Relaxed structures from a DFT study of Cu at the coincidence interface of Ru(0001) with bcc Ta(110)

They can include metastable forms and reference structures, such as a clean host or a free molecule. Learned potentials proposed many of the starting structures, and made any amorphous part.

A periodic cell (CuRu83Ta40), relaxed in r2SCAN with the first 22 atoms held:
124
Lattice="-4.0563 7.0257 0 -6.7605 -7.0257 0 -0.5443 -0.341 24.4468" pbc="T T T"
Ta -5.84 -5.061 20.402
Ta -8.843 -3.606 20.443
Ta -6.482 -2.196 20.449
Ta -9.472 -0.865 20.43
Ta -4.063 -0.865 20.43
Ta -7.08 0.648 20.432
Ta -1.671 0.648 20.432
Ta -4.488 1.965 20.402
Ta -7.491 3.42 20.443
Ta -5.131 4.83 20.449
Ru -6.695 -4.581 22.696
Ru -5.197 -2.349 22.712
Ru -7.977 -2.241 22.729
Ru -2.569 -2.241 22.729
Ru -9.255 0.135 22.736
Ru -3.846 0.135 22.736
Ru -7.994 2.344 22.735
Ru -2.585 2.344 22.735
Ru -5.344 2.445 22.696
Ru -3.846 4.677 22.712
Ru -6.494 -0.021 22.759
Ru -1.085 -0.021 22.759
Ru -6.05 -5.847 0.429
Ru -7.435 -3.508 0.42
Ru -4.721 -3.529 0.415
Ru -8.768 -1.16 0.422
Ru -6.049 -1.194 0.427
Ru -3.36 -1.161 0.423
Ru -7.381 1.156 0.445
Ru -4.698 1.179 0.428
Ru -1.973 1.158 0.442
Ru -6.082 3.519 0.423
Ru -3.369 3.496 0.411
Ru -4.697 5.832 0.427
Ru -6.071 -4.294 2.533
Ru -7.419 -1.96 2.526
Ru -4.705 -1.966 2.527
Ru -2.01 -1.96 2.526
Ru -8.763 0.382 2.534
Ru -6.055 0.374 2.538
Ru -3.354 0.383 2.53
Ru -0.645 0.374 2.534
Ru -7.419 2.72 2.532
Ru -4.718 2.731 2.532
Ru -2.011 2.721 2.541
Ru -3.352 5.059 2.525
Ru -6.071 -5.869 4.68
Ru -7.423 -3.529 4.681
Ru -4.72 -3.527 4.678
Ru -8.776 -1.186 4.685
Ru -6.068 -1.185 4.676
Ru -3.367 -1.188 4.675
Ru -7.424 1.155 4.677
Ru -4.72 1.157 4.679
Ru -2.014 1.154 4.671
Ru -6.072 3.495 4.68
Ru -3.37 3.499 4.674
Ru -4.717 5.839 4.674
Ru -6.071 -4.315 6.822
Ru -7.421 -1.977 6.811
Ru -4.721 -1.97 6.82
Ru -2.011 -1.98 6.817
Ru -8.788 0.364 6.829
Ru -6.084 0.378 6.822
Ru -3.377 0.368 6.812
Ru -0.676 0.377 6.813
Ru -7.435 2.717 6.827
Ru -4.72 2.71 6.821
Ru -2.026 2.717 6.824
Ru -3.371 5.058 6.817
Ru -6.107 -5.888 8.937
Ru -7.437 -3.559 8.91
Ru -4.734 -3.514 8.932
Ru -8.758 -1.22 8.919
Ru -6.077 -1.185 8.92
Ru -3.348 -1.208 8.903
Ru -4.742 1.135 8.938
Ru -7.462 1.158 8.926
Ru -2.055 1.167 8.902
Ru -6.076 3.462 8.926
Ru -3.377 3.496 8.917
Ru -4.73 5.838 8.919
Ru -5.98 4.95 11.047
Ru -6.068 -4.368 11.084
Ru -7.332 -2.045 11.057
Ru -4.67 -1.87 11.07
Ru -8.843 0.312 11.059
Ru -3.423 0.325 11.055
Ru -6.211 0.388 11.091
Ru -0.784 0.415 11.089
Ru -4.705 2.627 11.11
Ru -7.476 2.753 11.073
Cu -2.079 2.763 11.088
Ru -3.375 5.164 11.073
Ta -7.356 -4.237 13.341
Ta -2.972 1.381 13.345
Ta -3.614 4.118 13.346
Ta -4.956 -2.909 13.361
Ta -7.97 -1.397 13.367
Ta -2.562 -1.395 13.366
Ta -10.797 -0.081 13.396
Ta -5.373 -0.081 13.391
Ta -8.394 1.376 13.358
Ta -6.026 2.776 13.352
Ta -5.882 -4.967 15.728
Ta -8.848 -3.582 15.71
Ta -6.438 -2.169 15.73
Ta -9.403 -0.767 15.724
Ta -3.994 -0.764 15.729
Ta -6.946 0.63 15.745
Ta -1.543 0.636 15.736
Ta -4.532 2.061 15.719
Ta -7.497 3.442 15.725
Ta -5.089 4.862 15.731
Ta -7.373 -4.305 18.047
Ta -6.02 2.721 18.049
Ta -4.966 -2.883 18.068
Ta -7.924 -1.504 18.067
Ta -2.517 -1.503 18.071
Ta -10.917 -0.077 18.065
Ta -5.508 -0.076 18.068
Ta -8.467 1.327 18.072
Ta -3.056 1.326 18.069
Ta -3.614 4.142 18.064

A periodic cell (CuRu83Ta40), relaxed in r2SCAN with the first 22 atoms held:
124
Lattice="-4.0563 7.0257 0 -6.7605 -7.0257 0 -0.5443 -0.341 24.4468" pbc="T T T"
Ta -5.84 -5.061 20.402
Ta -8.843 -3.606 20.443
Ta -6.482 -2.196 20.449
Ta -9.472 -0.865 20.43
Ta -4.063 -0.865 20.43
Ta -7.08 0.648 20.432
Ta -1.671 0.648 20.432
Ta -4.488 1.965 20.402
Ta -7.491 3.42 20.443
Ta -5.131 4.83 20.449
Ru -6.695 -4.581 22.696
Ru -5.197 -2.349 22.712
Ru -7.977 -2.241 22.729
Ru -2.569 -2.241 22.729
Ru -9.255 0.135 22.736
Ru -3.846 0.135 22.736
Ru -7.994 2.344 22.735
Ru -2.585 2.344 22.735
Ru -5.344 2.445 22.696
Ru -3.846 4.677 22.712
Ru -6.494 -0.021 22.759
Ru -1.085 -0.021 22.759
Ru -6.035 -5.836 0.428
Ru -7.418 -3.496 0.424
Ru -4.706 -3.519 0.415
Ru -8.753 -1.15 0.419
Ru -6.033 -1.183 0.428
Ru -3.344 -1.149 0.422
Ru -7.366 1.169 0.445
Ru -4.684 1.189 0.43
Ru -1.958 1.168 0.445
Ru -6.066 3.53 0.425
Ru -3.353 3.508 0.412
Ru -4.68 5.842 0.423
Ru -6.043 -4.276 2.535
Ru -7.39 -1.94 2.527
Ru -4.678 -1.949 2.528
Ru -1.98 -1.939 2.527
Ru -8.736 0.402 2.531
Ru -6.027 0.394 2.536
Ru -3.327 0.401 2.531
Ru -0.618 0.394 2.534
Ru -7.392 2.741 2.532
Ru -1.983 2.741 2.53
Ru -4.691 2.752 2.53
Ru -3.325 5.079 2.538
Ru -6.03 -5.838 4.682
Ru -7.382 -3.501 4.687
Ru -4.68 -3.498 4.682
Ru -8.733 -1.157 4.675
Ru -6.026 -1.156 4.674
Ru -3.326 -1.158 4.676
Ru -7.381 1.187 4.675
Ru -4.677 1.187 4.672
Ru -1.974 1.185 4.674
Ru -6.032 3.525 4.685
Ru -3.327 3.526 4.675
Ru -4.676 5.871 4.673
Ru -6.024 -4.279 6.834
Ru -7.364 -1.938 6.808
Ru -4.665 -1.93 6.824
Ru -1.954 -1.937 6.814
Ru -8.727 0.402 6.813
Ru -6.03 0.414 6.818
Ru -3.321 0.403 6.819
Ru -0.624 0.417 6.814
Ru -7.376 2.757 6.83
Ru -4.671 2.751 6.817
Ru -1.969 2.756 6.824
Ru -3.314 5.095 6.82
Ru -6.029 -5.853 8.932
Ru -7.374 -3.492 8.944
Ru -4.674 -3.475 8.925
Ru -8.697 -1.167 8.902
Ru -3.275 -1.168 8.912
Ru -6.013 -1.138 8.925
Ru -7.393 1.199 8.918
Ru -4.67 1.186 8.919
Ru -1.995 1.201 8.919
Ru -6.015 3.529 8.947
Ru -3.322 3.558 8.903
Ru -4.649 5.893 8.909
Cu -10.004 -1.838 11.048
Ru -6.052 0.528 11.046
Ru -5.989 -4.338 11.069
Ru -7.227 -1.979 11.1
Ru -4.609 -1.876 11.062
Ru -3.353 0.341 11.064
Ru -8.73 0.381 11.057
Ru -0.698 0.548 11.067
Ru -4.615 2.724 11.067
Ru -7.444 2.761 11.092
Ru -2.008 2.8 11.088
Ru -5.855 5.047 11.106
Ta -6.073 2.679 13.35
Ta -3.69 4.03 13.344
Ta -7.422 -4.355 13.351
Ta -5.027 -2.991 13.357
Ta -8.091 -1.504 13.375
Ta -2.667 -1.496 13.376
Ta -10.905 -0.21 13.354
Ta -5.502 -0.204 13.367
Ta -8.481 1.293 13.381
Ta -3.075 1.313 13.374
Ta -5.95 -5.028 15.722
Ta -8.918 -3.647 15.714
Ta -6.501 -2.234 15.738
Ta -9.473 -0.826 15.725
Ta -4.063 -0.832 15.729
Ta -7.015 0.562 15.736
Ta -1.607 0.564 15.731
Ta -4.599 1.989 15.729
Ta -7.552 3.377 15.728
Ta -5.14 4.786 15.729
Ta -7.404 -4.34 18.047
Ta -4.998 -2.917 18.069
Ta -7.961 -1.54 18.067
Ta -2.551 -1.539 18.066
Ta -10.95 -0.112 18.065
Ta -5.543 -0.11 18.067
Ta -8.499 1.29 18.068
Ta -3.091 1.288 18.069
Ta -6.051 2.688 18.052
Ta -3.645 4.107 18.068

A periodic cell (CuRu83Ta40), relaxed in r2SCAN with the first 22 atoms held:
124
Lattice="-4.0563 7.0257 0 -6.7605 -7.0257 0 -0.5443 -0.341 24.4468" pbc="T T T"
Ta -5.84 -5.061 20.402
Ta -8.843 -3.606 20.443
Ta -6.482 -2.196 20.449
Ta -9.472 -0.865 20.43
Ta -4.063 -0.865 20.43
Ta -7.08 0.648 20.432
Ta -1.671 0.648 20.432
Ta -4.488 1.965 20.402
Ta -7.491 3.42 20.443
Ta -5.131 4.83 20.449
Ru -6.695 -4.581 22.696
Ru -5.197 -2.349 22.712
Ru -7.977 -2.241 22.729
Ru -2.569 -2.241 22.729
Ru -9.255 0.135 22.736
Ru -3.846 0.135 22.736
Ru -7.994 2.344 22.735
Ru -2.585 2.344 22.735
Ru -5.344 2.445 22.696
Ru -3.846 4.677 22.712
Ru -6.494 -0.021 22.759
Ru -1.085 -0.021 22.759
Ru -6.042 -5.843 0.429
Ru -7.425 -3.502 0.422
Ru -4.713 -3.526 0.417
Ru -8.759 -1.156 0.42
Ru -6.04 -1.191 0.427
Ru -3.35 -1.155 0.419
Ru -7.374 1.161 0.446
Ru -4.689 1.182 0.426
Ru -1.966 1.16 0.441
Ru -6.073 3.523 0.423
Ru -3.361 3.5 0.415
Ru -4.688 5.835 0.427
Ru -6.056 -4.287 2.533
Ru -7.402 -1.952 2.53
Ru -4.69 -1.96 2.525
Ru -1.993 -1.953 2.526
Ru -8.748 0.388 2.533
Ru -6.038 0.379 2.535
Ru -3.339 0.389 2.542
Ru -0.631 0.38 2.534
Ru -7.404 2.728 2.531
Ru -4.702 2.738 2.531
Ru -1.996 2.728 2.529
Ru -3.337 5.065 2.527
Ru -6.047 -5.858 4.671
Ru -7.4 -3.518 4.681
Ru -4.699 -3.519 4.679
Ru -8.753 -1.177 4.679
Ru -6.046 -1.176 4.683
Ru -3.345 -1.179 4.673
Ru -7.402 1.165 4.674
Ru -4.697 1.169 4.668
Ru -1.993 1.165 4.671
Ru -6.05 3.507 4.678
Ru -3.346 3.51 4.689
Ru -4.692 5.849 4.681
Ru -6.045 -4.303 6.827
Ru -7.386 -1.963 6.823
Ru -4.69 -1.955 6.816
Ru -1.978 -1.967 6.81
Ru -8.756 0.382 6.822
Ru -6.056 0.389 6.811
Ru -3.349 0.378 6.815
Ru -0.645 0.39 6.809
Ru -7.402 2.729 6.831
Ru -4.695 2.722 6.822
Ru -1.992 2.73 6.819
Ru -3.34 5.07 6.826
Ru -6.062 -5.871 8.931
Ru -7.397 -3.533 8.927
Ru -4.7 -3.5 8.924
Ru -8.719 -1.193 8.911
Ru -6.041 -1.162 8.937
Ru -3.307 -1.189 8.9
Ru -4.699 1.142 8.913
Ru -7.427 1.169 8.931
Ru -2.022 1.168 8.896
Ru -6.048 3.491 8.926
Ru -3.349 3.517 8.932
Ru -4.694 5.859 8.932
Cu -3.388 0.295 11.028
Ru -5.989 -4.332 11.074
Ru -7.296 -2.049 11.085
Ru -10.05 -1.888 11.065
Ru -4.655 -1.919 11.063
Ru -8.809 0.332 11.066
Ru -0.734 0.444 11.071
Ru -6.125 0.46 11.074
Ru -4.664 2.656 11.069
Ru -2.05 2.727 11.072
Ru -7.442 2.773 11.079
Ru -5.898 4.946 11.092
Ta -7.412 -4.311 13.343
Ta -6.055 2.728 13.349
Ta -5.003 -2.946 13.364
Ta -8.034 -1.45 13.384
Ta -2.633 -1.447 13.361
Ta -10.858 -0.153 13.376
Ta -5.449 -0.154 13.375
Ta -8.438 1.341 13.37
Ta -3.04 1.355 13.351
Ta -3.649 4.074 13.358
Ta -5.927 -4.996 15.727
Ta -8.884 -3.607 15.727
Ta -6.471 -2.198 15.745
Ta -9.444 -0.789 15.732
Ta -4.032 -0.796 15.724
Ta -6.984 0.598 15.738
Ta -1.588 0.608 15.721
Ta -4.562 2.029 15.715
Ta -7.528 3.406 15.723
Ta -5.122 4.828 15.732
Ta -7.39 -4.318 18.05
Ta -6.034 2.706 18.046
Ta -4.981 -2.9 18.07
Ta -7.945 -1.519 18.071
Ta -2.535 -1.519 18.067
Ta -10.94 -0.089 18.063
Ta -5.526 -0.091 18.064
Ta -8.484 1.31 18.071
Ta -3.075 1.31 18.066
Ta -3.631 4.129 18.068

A periodic cell (CuRu83Ta40), relaxed in r2SCAN with the first 22 atoms held:
124
Lattice="-4.0563 7.0257 0 -6.7605 -7.0257 0 -0.5443 -0.341 24.4468" pbc="T T T"
Ta -5.84 -5.061 20.402
Ta -8.843 -3.606 20.443
Ta -6.482 -2.196 20.449
Ta -9.472 -0.865 20.43
Ta -4.063 -0.865 20.43
Ta -7.08 0.648 20.432
Ta -1.671 0.648 20.432
Ta -4.488 1.965 20.402
Ta -7.491 3.42 20.443
Ta -5.131 4.83 20.449
Ru -6.695 -4.581 22.696
Ru -5.197 -2.349 22.712
Ru -7.977 -2.241 22.729
Ru -2.569 -2.241 22.729
Ru -9.255 0.135 22.736
Ru -3.846 0.135 22.736
Ru -7.994 2.344 22.735
Ru -2.585 2.344 22.735
Ru -5.344 2.445 22.696
Ru -3.846 4.677 22.712
Ru -6.494 -0.021 22.759
Ru -1.085 -0.021 22.759
Ru -6.038 -5.838 0.428
Ru -7.42 -3.497 0.424
Ru -4.708 -3.52 0.416
Ru -8.754 -1.151 0.421
Ru -6.036 -1.186 0.429
Ru -3.347 -1.151 0.422
Ru -7.369 1.166 0.445
Ru -4.686 1.188 0.426
Ru -1.961 1.167 0.445
Ru -6.068 3.528 0.421
Ru -3.357 3.505 0.413
Ru -4.684 5.841 0.427
Ru -6.047 -4.279 2.533
Ru -4.682 -1.952 2.527
Ru -7.394 -1.942 2.529
Ru -1.985 -1.942 2.526
Ru -8.739 0.399 2.533
Ru -6.03 0.39 2.534
Ru -3.331 0.398 2.53
Ru -0.624 0.389 2.537
Ru -7.395 2.736 2.53
Ru -4.695 2.748 2.543
Ru -1.988 2.737 2.53
Ru -3.33 5.075 2.525
Ru -6.036 -5.843 4.675
Ru -7.388 -3.504 4.678
Ru -4.686 -3.503 4.678
Ru -8.739 -1.161 4.677
Ru -6.034 -1.163 4.675
Ru -3.331 -1.163 4.676
Ru -7.389 1.18 4.683
Ru -4.684 1.181 4.67
Ru -1.98 1.179 4.683
Ru -6.038 3.522 4.676
Ru -3.333 3.523 4.676
Ru -4.68 5.865 4.685
Ru -6.029 -4.283 6.823
Ru -7.372 -1.947 6.82
Ru -4.671 -1.938 6.825
Ru -1.965 -1.947 6.816
Ru -8.736 0.398 6.82
Ru -6.034 0.41 6.813
Ru -3.328 0.397 6.814
Ru -0.634 0.41 6.825
Ru -7.384 2.748 6.823
Ru -4.675 2.741 6.823
Ru -1.978 2.751 6.821
Ru -3.319 5.088 6.817
Ru -6.036 -5.849 8.922
Ru -7.376 -3.507 8.936
Ru -4.687 -3.488 8.925
Ru -8.696 -1.173 8.906
Ru -3.291 -1.174 8.903
Ru -6.014 -1.144 8.916
Ru -7.408 1.198 8.934
Ru -4.682 1.188 8.923
Ru -2.007 1.204 8.936
Ru -6.017 3.505 8.919
Ru -3.339 3.542 8.909
Ru -4.667 5.875 8.922
Ru -5.996 -4.336 11.073
Ru -7.229 -1.967 11.093
Ru -10.043 -1.889 11.055
Ru -4.625 -1.882 11.057
Ru -8.791 0.318 11.069
Ru -3.333 0.305 11.068
Ru -6.096 0.472 11.06
Ru -0.685 0.516 11.053
Cu -4.623 2.688 11.082
Ru -7.408 2.783 11.094
Ru -2.012 2.811 11.107
Ru -5.907 5.025 11.084
Ta -6.083 2.662 13.341
Ta -3.687 4.044 13.34
Ta -7.42 -4.343 13.358
Ta -5.016 -2.99 13.354
Ta -8.082 -1.504 13.387
Ta -2.657 -1.507 13.384
Ta -10.898 -0.195 13.37
Ta -5.486 -0.204 13.369
Ta -8.466 1.299 13.375
Ta -3.054 1.303 13.35
Ta -5.944 -5.025 15.726
Ta -8.907 -3.644 15.716
Ta -6.496 -2.23 15.744
Ta -9.466 -0.822 15.732
Ta -4.054 -0.821 15.724
Ta -7.005 0.568 15.736
Ta -1.597 0.567 15.731
Ta -4.592 1.996 15.707
Ta -7.552 3.38 15.727
Ta -5.141 4.791 15.734
Ta -7.401 -4.334 18.049
Ta -6.045 2.691 18.046
Ta -4.994 -2.916 18.07
Ta -7.958 -1.534 18.071
Ta -2.548 -1.534 18.068
Ta -10.948 -0.108 18.069
Ta -5.539 -0.109 18.065
Ta -8.495 1.292 18.069
Ta -3.086 1.294 18.065
Ta -3.643 4.111 18.067

A periodic cell (CuRu83Ta40), relaxed in r2SCAN with the first 22 atoms held:
124
Lattice="-4.0563 7.0257 0 -6.7605 -7.0257 0 -0.5443 -0.341 24.4468" pbc="T T T"
Ta -5.84 -5.061 20.402
Ta -8.843 -3.606 20.443
Ta -6.482 -2.196 20.449
Ta -9.472 -0.865 20.43
Ta -4.063 -0.865 20.43
Ta -7.08 0.648 20.432
Ta -1.671 0.648 20.432
Ta -4.488 1.965 20.402
Ta -7.491 3.42 20.443
Ta -5.131 4.83 20.449
Ru -6.695 -4.581 22.696
Ru -5.197 -2.349 22.712
Ru -7.977 -2.241 22.729
Ru -2.569 -2.241 22.729
Ru -9.255 0.135 22.736
Ru -3.846 0.135 22.736
Ru -7.994 2.344 22.735
Ru -2.585 2.344 22.735
Ru -5.344 2.445 22.696
Ru -3.846 4.677 22.712
Ru -6.494 -0.021 22.759
Ru -1.085 -0.021 22.759
Ru -6.036 -5.844 0.425
Ru -7.419 -3.503 0.423
Ru -4.706 -3.526 0.415
Ru -8.752 -1.157 0.42
Ru -6.034 -1.191 0.426
Ru -3.344 -1.157 0.421
Ru -7.366 1.161 0.445
Ru -4.684 1.182 0.429
Ru -1.958 1.16 0.441
Ru -6.067 3.522 0.424
Ru -3.355 3.499 0.415
Ru -4.681 5.835 0.424
Ru -6.044 -4.288 2.531
Ru -7.391 -1.953 2.529
Ru -4.679 -1.96 2.527
Ru -1.983 -1.953 2.526
Ru -8.736 0.387 2.53
Ru -6.028 0.379 2.536
Ru -3.328 0.388 2.53
Ru -0.62 0.38 2.545
Ru -7.393 2.728 2.531
Ru -4.692 2.738 2.531
Ru -1.984 2.728 2.528
Ru -3.326 5.065 2.524
Ru -6.031 -5.858 4.667
Ru -7.385 -3.519 4.687
Ru -4.679 -3.516 4.679
Ru -8.735 -1.18 4.682
Ru -6.028 -1.176 4.68
Ru -3.329 -1.178 4.681
Ru -7.382 1.166 4.676
Ru -4.68 1.168 4.672
Ru -1.978 1.166 4.671
Ru -6.033 3.505 4.678
Ru -3.33 3.506 4.678
Ru -4.676 5.846 4.673
Ru -6.022 -4.299 6.815
Ru -7.366 -1.972 6.823
Ru -4.662 -1.955 6.828
Ru -1.963 -1.966 6.812
Ru -8.73 0.381 6.807
Ru -6.033 0.39 6.819
Ru -3.326 0.378 6.814
Ru -0.626 0.39 6.811
Ru -7.382 2.732 6.833
Ru -4.671 2.722 6.829
Ru -1.973 2.734 6.821
Ru -3.315 5.063 6.814
Ru -6.034 -5.865 8.887
Ru -4.682 -3.51 8.935
Ru -8.692 -1.194 8.906
Ru -6.016 -1.172 8.927
Ru -3.273 -1.188 8.924
Ru -7.402 1.177 8.923
Ru -4.677 1.151 8.927
Ru -1.991 1.179 8.901
Ru -6.019 3.499 8.937
Ru -3.326 3.509 8.927
Ru -4.658 5.856 8.888
Ru -7.37 -3.547 8.953
Cu -0.689 0.451 10.947
Ru -10.018 -1.909 11.044
Ru -8.793 0.324 11.043
Ru -6.097 0.459 11.042
Ru -5.987 -4.379 11.113
Ru -7.239 -2.035 11.095
Ru -4.617 -1.91 11.067
Ru -3.364 0.338 11.092
Ru -4.643 2.645 11.089
Ru -7.402 2.782 11.088
Ru -2.031 2.796 11.119
Ru -5.879 5.019 11.106
Ta -10.917 -0.123 13.319
Ta -7.435 -4.282 13.355
Ta -5.011 -2.96 13.366
Ta -8.083 -1.464 13.378
Ta -2.662 -1.465 13.374
Ta -5.489 -0.175 13.377
Ta -8.488 1.322 13.363
Ta -3.104 1.366 13.381
Ta -6.076 2.698 13.361
Ta -3.715 4.123 13.366
Ta -5.947 -4.998 15.727
Ta -8.913 -3.61 15.724
Ta -6.498 -2.202 15.743
Ta -9.484 -0.787 15.713
Ta -4.057 -0.799 15.73
Ta -7.012 0.591 15.734
Ta -1.595 0.599 15.713
Ta -4.6 2.028 15.731
Ta -7.552 3.403 15.736
Ta -5.148 4.834 15.745
Ta -7.402 -4.316 18.05
Ta -4.995 -2.904 18.072
Ta -7.962 -1.519 18.065
Ta -2.547 -1.522 18.069
Ta -10.951 -0.088 18.061
Ta -5.541 -0.098 18.068
Ta -8.496 1.305 18.068
Ta -3.085 1.307 18.066
Ta -6.047 2.701 18.053
Ta -3.644 4.128 18.068

A periodic cell (CuRu83Ta40), relaxed in r2SCAN with the first 22 atoms held:
124
Lattice="-4.0563 7.0257 0 -6.7605 -7.0257 0 -0.5443 -0.341 24.4468" pbc="T T T"
Ta -5.84 -5.061 20.402
Ta -8.843 -3.606 20.443
Ta -6.482 -2.196 20.449
Ta -9.472 -0.865 20.43
Ta -4.063 -0.865 20.43
Ta -7.08 0.648 20.432
Ta -1.671 0.648 20.432
Ta -4.488 1.965 20.402
Ta -7.491 3.42 20.443
Ta -5.131 4.83 20.449
Ru -6.695 -4.581 22.696
Ru -5.197 -2.349 22.712
Ru -7.977 -2.241 22.729
Ru -2.569 -2.241 22.729
Ru -9.255 0.135 22.736
Ru -3.846 0.135 22.736
Ru -7.994 2.344 22.735
Ru -2.585 2.344 22.735
Ru -5.344 2.445 22.696
Ru -3.846 4.677 22.712
Ru -6.494 -0.021 22.759
Ru -1.085 -0.021 22.759
Ru -6.051 -5.84 0.427
Ru -7.435 -3.499 0.419
Ru -4.722 -3.523 0.415
Ru -8.768 -1.154 0.419
Ru -6.051 -1.188 0.423
Ru -3.36 -1.154 0.422
Ru -7.382 1.164 0.444
Ru -4.699 1.186 0.428
Ru -1.975 1.163 0.446
Ru -6.083 3.526 0.422
Ru -3.37 3.502 0.414
Ru -4.698 5.838 0.428
Ru -6.071 -4.283 2.53
Ru -4.706 -1.956 2.525
Ru -7.418 -1.949 2.536
Ru -2.011 -1.949 2.529
Ru -8.763 0.395 2.529
Ru -6.056 0.385 2.535
Ru -3.356 0.394 2.532
Ru -0.648 0.385 2.534
Ru -7.421 2.732 2.532
Ru -4.72 2.743 2.534
Ru -2.012 2.733 2.527
Ru -3.354 5.07 2.524
Ru -6.073 -5.85 4.668
Ru -7.426 -3.515 4.675
Ru -4.723 -3.511 4.687
Ru -8.778 -1.167 4.672
Ru -6.07 -1.168 4.672
Ru -3.367 -1.169 4.677
Ru -7.427 1.174 4.68
Ru -4.719 1.177 4.673
Ru -2.02 1.171 4.673
Ru -6.074 3.515 4.684
Ru -3.371 3.514 4.681
Ru -4.72 5.857 4.675
Ru -6.073 -4.294 6.817
Ru -7.421 -1.957 6.809
Ru -2.014 -1.953 6.819
Ru -4.72 -1.948 6.817
Ru -8.789 0.397 6.808
Ru -6.084 0.4 6.811
Ru -3.38 0.387 6.826
Ru -0.68 0.401 6.82
Ru -7.441 2.739 6.834
Ru -4.721 2.732 6.83
Ru -2.029 2.737 6.821
Ru -3.375 5.076 6.81
Ru -6.11 -5.853 8.924
Ru -7.43 -3.529 8.899
Ru -4.749 -3.487 8.947
Ru -8.763 -1.171 8.861
Ru -6.078 -1.164 8.895
Ru -3.357 -1.183 8.919
Ru -7.465 1.176 8.931
Ru -4.751 1.156 8.931
Ru -2.057 1.193 8.934
Ru -6.08 3.498 8.93
Ru -3.38 3.533 8.936
Ru -4.729 5.871 8.922
Cu -7.353 -2.015 10.939
Ru -8.863 0.346 11.043
Ru -5.971 5.008 11.049
Ru -3.318 5.155 11.046
Ru -6.032 -4.38 11.113
Ru -4.696 -1.885 11.094
Ru -6.184 0.438 11.106
Ru -3.439 0.352 11.073
Ru -0.775 0.46 11.088
Ru -4.711 2.655 11.079
Ru -7.474 2.789 11.086
Ru -2.062 2.791 11.115
Ta -7.937 -1.478 13.316
Ta -3.578 4.091 13.349
Ta -7.351 -4.325 13.366
Ta -4.911 -2.974 13.365
Ta -2.568 -1.432 13.378
Ta -10.792 -0.137 13.383
Ta -5.384 -0.129 13.391
Ta -8.356 1.288 13.367
Ta -2.989 1.348 13.375
Ta -6.011 2.745 13.354
Ta -5.876 -5.009 15.727
Ta -8.847 -3.62 15.726
Ta -6.44 -2.205 15.712
Ta -9.381 -0.807 15.705
Ta -3.993 -0.796 15.732
Ta -6.944 0.588 15.75
Ta -1.537 0.595 15.748
Ta -4.537 2.033 15.736
Ta -7.489 3.409 15.729
Ta -5.078 4.827 15.73
Ta -7.37 -4.325 18.05
Ta -4.967 -2.9 18.066
Ta -7.922 -1.525 18.062
Ta -2.514 -1.516 18.07
Ta -10.91 -0.096 18.063
Ta -5.51 -0.093 18.068
Ta -8.465 1.306 18.072
Ta -3.057 1.31 18.075
Ta -6.02 2.709 18.053
Ta -3.611 4.125 18.067
